Relaxed crystal structures

Sr3BeO4 (R-3c), relaxed in r2SCAN+rVV10:
{"group": "R-3c", "cell": {"a": 7.232, "c": 15.237}, "sites": [["Sr", "18e", 0.5914, 0, 0.25], ["Be", "6a", 0, 0, 0.25], ["O", "6b", 0, 0, 0], ["O", "18e", 0.2154, 0, 0.25]]}

Ba2SrBeO4 (C2/c), relaxed in r2SCAN+rVV10:
{"group": "I2/a", "cell": {"a": 9.987, "b": 7.561, "c": 7.005, "beta": 98.11}, "sites": [["Ba", "8f", 0.5459, 0.7026, 0.2086], ["Sr", "4e", 0.25, 0.8981, 0], ["Be", "4e", 0.25, 0.5026, 0], ["O", "4a", 0, 0, 0], ["O", "4e", 0.25, 0.2953, 0], ["O", "8f", 0.3435, 0.8924, 0.3797]]}

Ba2SrBeO4 (P21/c), relaxed in r2SCAN+rVV10:
{"group": "P2_1/a", "cell": {"a": 10.287, "b": 7.508, "c": 6.828, "beta": 97.33}, "sites": [["Sr", "4e", 0.2995, 0.4513, 0.9498], ["Ba", "4e", 0.2055, 0.0456, 0.5496], ["Ba", "4e", 0.0017, 0.66, 0.7575], ["Be", "4e", 0.0035, 0.248, 0.7599], ["O", "4e", 0.7535, 0.7512, 0.7693], ["O", "4e", 0.0037, 0.0403, 0.7618], ["O", "4e", 0.107, 0.6512, 0.1475], ["O", "4e", 0.3894, 0.8536, 0.3357]]}

Ba2CaBeO4 (P21/c), relaxed in r2SCAN+rVV10:
{"group": "P2_1/a", "cell": {"a": 10.338, "b": 7.353, "c": 6.669, "beta": 99.57}, "sites": [["Ca", "4e", 0.3088, 0.4394, 0.9396], ["Ba", "4e", 0.208, 0.0339, 0.5529], ["Ba", "4e", 0.0055, 0.6568, 0.7613], ["Be", "4e", 0.0162, 0.2382, 0.763], ["O", "4e", 0.759, 0.759, 0.8002], ["O", "4e", 0.0162, 0.0271, 0.7706], ["O", "4e", 0.1002, 0.6648, 0.1631], ["O", "4e", 0.3789, 0.8482, 0.3313]]}

Ba2SrBeO4 (P21/m), relaxed in r2SCAN+rVV10:
{"group": "P2_1/m", "cell": {"a": 7.294, "b": 5.83, "c": 7.433, "beta": 121.95}, "sites": [["Sr", "2e", 0.2367, 0.25, 0.9369], ["Ba", "2e", 0.6677, 0.25, 0.7561], ["Ba", "2e", 0.085, 0.25, 0.3336], ["Be", "2e", 0.6724, 0.25, 0.338], ["O", "2a", 0, 0, 0], ["O", "2e", 0.4553, 0.25, 0.3304], ["O", "2e", 0.8917, 0.25, 0.5585], ["O", "2e", 0.6627, 0.25, 0.1224]]}

Ba2SrBeO4 (P-3c1), relaxed in r2SCAN+rVV10:
{"group": "P-3c1", "cell": {"a": 7.522, "c": 16.016}, "sites": [["Sr", "6f", 0.5983, 0, 0.25], ["Ba", "12g", 0.0759, 0.3343, 0.0866], ["Be", "2a", 0, 0, 0.25], ["Be", "4d", "1/3", "2/3", 0.9075], ["O", "2b", 0, 0, 0], ["O", "4d", "1/3", "2/3", 0.1792], ["O", "6f", 0.2074, 0, 0.25], ["O", "12g", 0.4598, 0.3358, 0.0915]]}
